Relaxed crystal structures

ZrSn (Fm-3m), relaxed in r2SCAN+rVV10:
{"group": "Fm-3m", "cell": {"a": 5.821}, "sites": [["Zr", "4a", 0, 0, 0], ["Sn", "4b", 0.5, 0.5, 0.5]]}

AcOF (F-43m), relaxed in r2SCAN+rVV10:
{"group": "F-43m", "cell": {"a": 5.933}, "sites": [["Ac", "4a", 0, 0, 0], ["O", "4c", 0.25, 0.25, 0.25], ["F", "4d", 0.75, 0.75, 0.75]]}
